Relaxed surfaces of Zr2O (P312)

Miller indices refer to the conventional cell with roughly a = 5.7 Å, c = 10.4 Å. A slab's termination, or an adsorbate's site, needn't be the most stable one. Unless it was free, the lattice is the bulk crystal's, which may come from another functional.

A (0001) slab (6 O and 12 Zr atoms), relaxed in r2SCAN with the first 9 atoms held:
18
Lattice="5.6539 0 0 -2.827 4.8964 0 0 0 24.0764" pbc="T T F"
O 0 3.264 10.183
Zr 1.887 0 11.398
Zr -0.944 1.634 11.398
Zr 1.884 3.262 11.398
O 0 0 12.709
O 2.827 1.632 12.709
Zr 3.767 0 14.021
Zr 0.944 1.634 14.021
Zr -1.884 3.262 14.021
O 0 3.264 7.727
O 0 0 7.816
Zr 0.824 1.637 8.794
Zr -1.821 3.364 8.794
Zr 0.997 4.792 8.794
O 0 3.264 15.218
Zr -0.929 1.661 16.537
Zr 1.853 3.261 16.537
Zr -0.924 4.871 16.537

A (11-22) slab (30 O and 60 Zr atoms), relaxed in r2SCAN:
90
Lattice="9.7929 0 0 0 11.8537 0 0 0 27.3488" pbc="T T F"
O 3.255 6.812 7.694
Zr 3.36 8.727 8.443
O 8.139 10.531 8.547
Zr 1.586 2.909 8.611
Zr 4.946 2.932 8.604
Zr 8.178 2.978 8.623
O 6.542 4.535 8.606
O 9.788 4.534 8.605
O 4.866 10.445 8.551
Zr 0.095 8.915 8.71
Zr 6.52 8.962 8.7
Zr 1.667 6.105 8.85
Zr 4.877 6.12 8.855
Zr 3.383 0.207 8.984
Zr 9.687 0.237 8.961
Zr 6.56 0.266 9.024
Zr 8.167 6.148 9.011
O 3.273 2.319 9.894
O 8.152 8.15 9.982
Zr 3.274 4.328 10.947
Zr 4.824 10.228 10.942
Zr 6.536 4.324 10.981
Zr 9.788 4.353 10.999
Zr 8.175 10.237 10.982
Zr 1.599 10.269 11.032
O 0.013 0.033 11.219
O 3.224 0.03 11.206
O 1.636 5.917 11.161
O 4.88 5.921 11.168
Zr 1.64 1.626 11.338
Zr 3.24 7.545 11.33
Zr 4.838 1.635 11.411
Zr 8.226 1.64 11.419
Zr 6.509 7.508 11.399
Zr 9.781 7.512 11.399
O 8.157 3.719 12.4
O 3.264 9.498 12.454
Zr 1.64 5.673 13.472
Zr 4.877 5.68 13.474
Zr 8.152 5.694 13.453
Zr 3.307 11.548 13.452
Zr 9.728 11.541 13.459
Zr 6.527 11.595 13.53
O 4.899 1.348 13.674
O 8.155 1.348 13.674
O 0.014 7.275 13.674
O 6.506 7.275 13.674
Zr 6.527 2.956 13.819
Zr 3.307 3.002 13.896
Zr 9.728 3.01 13.89
Zr 1.64 8.877 13.877
Zr 4.877 8.871 13.875
Zr 8.152 8.856 13.896
O 3.264 5.053 14.895
O 8.157 10.831 14.949
Zr 4.838 1.062 15.938
Zr 8.226 1.057 15.93
Zr 9.781 7.039 15.95
Zr 1.64 1.071 16.011
Zr 3.24 7.006 16.019
Zr 6.509 7.042 15.95
O 0.013 2.664 16.13
O 3.224 2.666 16.143
O 1.636 8.634 16.187
O 4.88 8.63 16.181
Zr 1.599 4.282 16.317
Zr 9.788 10.197 16.349
Zr 4.824 4.323 16.407
Zr 8.175 4.313 16.367
Zr 3.274 10.222 16.402
Zr 6.536 10.227 16.367
O 8.152 6.4 17.367
O 3.273 0.378 17.455
Zr 6.56 2.431 18.325
Zr 8.167 8.403 18.338
Zr 3.383 2.489 18.364
Zr 9.687 2.46 18.387
Zr 1.667 8.446 18.499
Zr 4.877 8.43 18.494
Zr 0.095 5.636 18.639
Zr 6.52 5.589 18.648
O 6.542 10.015 18.743
O 9.788 10.016 18.744
Zr 1.586 11.641 18.738
Zr 4.946 11.619 18.745
Zr 8.178 11.573 18.726
O 8.139 4.02 18.802
O 4.866 4.106 18.798
Zr 3.36 5.824 18.906
O 3.255 7.739 19.655

A (10-11) slab (18 O and 36 Zr atoms), relaxed in r2SCAN with the first 20 atoms held:
54
Lattice="5.6539 0 0 2.827 11.5117 0 0 0 28.1139" pbc="T T F"
O 5.654 6.652 11.751
Zr 4.714 10.874 11.931
Zr 3.8 7.886 12.282
O 5.654 0.549 12.49
Zr 4.765 4.745 12.654
O 5.654 9.08 12.892
Zr 3.767 1.736 13.047
Zr 7.538 10.179 13.411
Zr 6.543 7.174 13.795
Zr 1.862 4.029 14.178
Zr 0.943 1.041 14.526
O 5.654 5.264 14.705
Zr 4.71 9.486 14.884
O 2.827 2.141 15.041
Zr 3.792 6.458 15.32
O 2.827 10.672 15.444
Zr 4.681 3.374 15.572
Zr 3.771 0.348 16
O 2.827 4.569 16.182
Zr 7.541 8.791 16.363
Zr 4.5 1.466 7.72
O 2.763 2.518 8.223
Zr 6.46 9.94 8.22
Zr 1.807 6.908 8.351
O 8.348 11.182 8.431
Zr 1.029 3.69 8.653
Zr 1.778 0.712 8.988
Zr 3.561 9.321 9.357
Zr 4.755 6.225 9.741
Zr 3.762 3.156 10.086
O 2.852 7.365 10.281
Zr 4.674 0.142 10.494
O 5.618 4.264 10.524
Zr 6.674 8.527 10.908
O 2.776 1.272 11.026
Zr 1.853 5.473 11.081
Zr 0.94 2.464 11.569
Zr 6.624 5.817 16.732
O 5.668 9.985 16.903
Zr 1.896 2.629 17.066
O 2.842 6.977 17.403
Zr 3.758 11.125 17.468
Zr 4.672 8.097 17.849
Zr 3.555 4.972 18.237
Zr 4.637 1.985 18.777
Zr 6.632 10.557 18.941
O 2.714 3.117 19.162
Zr 7.401 7.53 19.279
Zr 6.416 4.352 19.5
O 2.876 11.481 19.541
O 5.724 8.724 19.739
Zr 1.741 1.307 19.915
Zr 3.954 9.702 20.213
O 5.893 2.621 20.47

A (2-1-12) slab (30 O and 60 Zr atoms), relaxed in r2SCAN with the first 32 atoms held:
90
Lattice="9.7929 0 0 0 11.8537 0 0 0 27.4233" pbc="T T F"
Zr 1.634 5.281 11.44
Zr 4.897 5.283 11.437
Zr 8.159 5.281 11.439
Zr 3.308 11.221 11.48
Zr 9.745 11.225 11.473
O 1.632 3.23 12.469
O 4.896 3.23 12.469
O 0 9.157 12.469
O 3.264 9.157 12.469
Zr 1.634 1.179 13.499
Zr 4.897 1.177 13.502
Zr 8.159 1.179 13.499
Zr 3.308 7.093 13.459
Zr 6.533 7.053 13.532
Zr 9.745 7.089 13.465
O 8.161 5.451 13.674
O 3.264 11.515 13.749
Zr 0 3.934 13.921
Zr 3.262 3.933 13.924
Zr 6.53 3.933 13.924
Zr 1.636 9.913 13.891
Zr 4.848 9.876 13.958
Zr 8.205 9.873 13.964
O 0 1.882 14.954
O 6.529 1.882 14.954
O 4.896 7.809 14.954
O 8.161 7.809 14.954
Zr 8.205 5.744 15.944
Zr 4.848 5.741 15.95
Zr 0 11.683 15.987
Zr 3.262 11.684 15.984
Zr 6.53 11.684 15.984
O 1.569 5.865 7.785
O 3.264 11.787 7.807
Zr 3.351 9.866 8.431
Zr 1.614 3.942 8.522
O 8.146 8.184 8.549
O 3.257 2.504 8.574
Zr 4.861 3.921 8.702
Zr 8.135 3.862 8.678
Zr 6.514 9.775 8.704
Zr 9.779 9.799 8.719
Zr 1.681 0.728 8.939
Zr 4.842 0.737 8.943
Zr 3.167 6.587 8.943
Zr 9.742 6.618 8.886
Zr 8.187 0.663 8.966
Zr 6.599 6.62 9.028
O 0.015 4.615 9.985
O 6.524 4.608 10.017
O 8.154 10.487 10.019
O 4.865 10.566 9.987
Zr 3.265 2.536 10.973
Zr 6.534 2.519 11.021
Zr 9.785 2.53 11.014
Zr 1.596 8.432 10.965
Zr 8.167 8.411 11.007
Zr 4.808 8.472 10.965
O 8.173 0.995 11.236
O 3.288 6.801 11.164
Zr 6.528 11.268 11.389
Zr 1.64 5.715 16.012
O 3.244 4.127 16.201
O 8.136 10.162 16.257
Zr 1.636 2.585 16.41
Zr 4.907 2.615 16.434
Zr 8.173 2.565 16.43
Zr 6.55 8.51 16.421
Zr 3.324 8.553 16.442
Zr 9.737 8.536 16.476
O 1.612 0.499 17.448
O 4.919 0.517 17.406
O 9.769 6.44 17.398
O 3.334 6.462 17.447
Zr 9.684 4.418 18.387
Zr 4.814 10.365 18.411
Zr 3.314 4.413 18.495
Zr 1.658 10.344 18.525
Zr 8.237 10.367 18.497
Zr 6.535 4.353 18.552
Zr 6.598 1.23 18.706
Zr 1.629 7.154 18.686
Zr 3.292 1.24 18.758
Zr 8.167 7.146 18.814
Zr 0.04 1.195 18.903
O 8.229 2.772 18.866
Zr 4.799 7.151 18.931
O 3.243 8.796 18.879
O 4.928 5.204 19.565
O 0.043 11.121 19.621

A (11-23) slab (30 O and 60 Zr atoms), relaxed in r2SCAN with the first 38 atoms held:
90
Lattice="9.7929 0 0 -4.8964 13.4339 0 0 0 26.9596" pbc="T T F"
O 1.632 5.825 11.287
O 4.896 5.825 11.287
Zr 0 4.214 11.386
Zr 3.262 4.212 11.384
Zr 6.53 4.212 11.384
O 3.264 9.569 11.885
Zr 1.636 1.602 12.226
Zr 4.848 1.65 12.285
Zr 8.205 1.655 12.291
O 0 0 12.384
O 3.264 0 12.384
Zr -3.26 11.832 12.541
Zr -0.048 11.784 12.482
Zr 3.308 11.779 12.477
O 8.161 3.865 12.882
Zr -1.634 9.222 13.383
Zr 1.634 9.222 13.384
Zr 4.897 9.22 13.381
O 0 7.609 13.48
O 6.529 7.609 13.48
Zr -1.634 5.997 13.576
Zr 1.634 5.996 13.576
Zr 4.897 5.999 13.579
O -1.632 11.353 14.077
Zr 6.533 3.387 14.418
Zr -0.048 3.435 14.477
Zr 3.308 3.44 14.483
O 4.896 1.785 14.576
O 8.161 1.785 14.576
Zr -0.048 0.134 14.675
Zr 3.308 0.13 14.669
Zr 6.533 0.183 14.734
O 3.264 5.65 15.075
Zr -3.263 11.007 15.576
Zr 0 11.005 15.573
Zr 3.262 11.007 15.576
O 1.632 9.394 15.672
O 4.896 9.394 15.672
O 3.271 6.051 7.722
Zr 3.308 8.048 8.149
O 4.862 9.407 8.086
O -1.497 9.5 8.062
Zr 0.072 8.231 8.272
Zr 6.597 8.383 8.256
O -0.016 3.942 9.005
O 6.548 3.951 9.005
Zr 1.663 5.508 8.989
Zr 4.866 5.546 9.007
Zr -1.629 5.585 9.091
Zr 1.6 2.377 9.318
Zr 4.943 2.397 9.299
Zr 8.175 2.413 9.311
O -1.63 7.654 9.745
O -0.02 11.602 10.121
O 3.219 11.657 10.059
Zr 4.808 9.989 10.213
Zr 4.785 13.248 10.154
Zr -1.493 13.255 10.174
Zr 1.656 13.285 10.216
Zr -1.561 9.972 10.309
Zr 1.613 10.068 10.344
O 3.273 2.05 10.695
Zr 0.008 7.411 11.198
Zr 3.248 7.448 11.152
Zr 6.519 7.418 11.198
Zr 0.007 7.816 15.746
Zr 3.261 7.751 15.816
Zr 6.533 7.799 15.752
O 3.27 13.172 16.271
Zr 1.653 1.924 16.742
Zr 1.645 5.127 16.657
Zr 4.919 5.204 16.654
Zr -1.53 5.268 16.66
Zr 4.814 1.956 16.829
Zr 8.285 1.97 16.795
O -0.012 3.603 16.839
O 3.25 3.54 16.852
O -1.624 7.494 17.235
Zr 1.595 12.834 17.647
Zr -1.609 12.794 17.653
Zr 4.948 12.816 17.654
Zr -1.619 9.598 17.822
O -3.253 11.25 17.947
O 0.003 11.252 17.948
Zr 1.663 9.644 17.979
Zr 4.874 9.638 17.969
Zr 6.53 6.958 18.655
Zr 0.076 7.064 18.657
Zr 3.276 7.163 18.802
O 3.281 9.18 19.246

A (11-21) slab (24 O and 48 Zr atoms), relaxed in r2SCAN with the first 34 atoms held:
72
Lattice="9.7929 0 0 -4.8964 10.7952 0 0 0 27.2365" pbc="T T F"
Zr -3.263 7.281 11.457
Zr 0 7.28 11.454
Zr 3.262 7.281 11.457
O 8.161 3.329 11.552
Zr -1.588 9.986 11.667
Zr 1.636 10.007 11.748
Zr 4.848 9.987 11.674
O 4.896 0.74 12.254
O 8.161 0.74 12.254
Zr -0.048 2.288 12.834
Zr 3.308 2.29 12.841
Zr 6.533 2.268 12.761
O 3.264 8.946 12.957
Zr -1.634 4.995 13.052
Zr 1.634 4.995 13.051
Zr 4.897 4.996 13.054
O 0 6.508 13.618
O 6.529 6.508 13.618
Zr -1.634 8.021 14.185
Zr 1.634 8.021 14.186
Zr 4.897 8.02 14.182
O 3.264 4.07 14.28
Zr -0.048 10.728 14.402
Zr 3.308 10.726 14.395
Zr -3.26 10.748 14.476
O 0 1.481 14.982
O 3.264 1.481 14.982
Zr 1.636 3.009 15.489
Zr 4.848 3.029 15.563
Zr 8.205 3.031 15.57
O -1.632 9.687 15.685
Zr 0 5.736 15.783
Zr 3.262 5.736 15.78
Zr 6.53 5.735 15.779
O 3.273 7.344 7.669
Zr -1.645 6.544 8.812
Zr 1.705 6.576 8.794
Zr 4.869 6.578 8.804
Zr 3.376 9.095 8.875
Zr 0.1 9.267 9.146
Zr -3.261 9.314 9.159
O 3.264 0.065 9.372
O 4.85 10.759 9.36
Zr 4.825 1.463 10.127
Zr 8.264 1.453 10.142
Zr 1.667 1.464 10.183
O -1.629 8.229 10.219
Zr 0.016 4.251 10.379
Zr 3.281 4.29 10.404
Zr 6.552 4.272 10.37
O 1.624 5.769 10.874
O 4.912 5.782 10.886
O 1.607 7.249 16.384
O 4.941 7.232 16.371
Zr 3.294 8.736 16.783
Zr 6.565 0.761 17.033
O -1.615 4.774 17.031
Zr -3.187 8.815 17.025
Zr -0.018 8.822 17.006
Zr -0.077 0.755 17.097
Zr 3.361 0.792 17.086
O 4.865 2.269 17.848
O 8.162 2.152 17.857
Zr 6.535 3.71 18.074
Zr 0.146 3.751 18.068
Zr 3.387 3.931 18.369
Zr -1.601 6.491 18.477
Zr 1.704 6.519 18.503
Zr 4.901 6.501 18.497
O -3.215 7.687 18.855
O 0.017 7.686 18.851
O 3.285 5.675 19.561
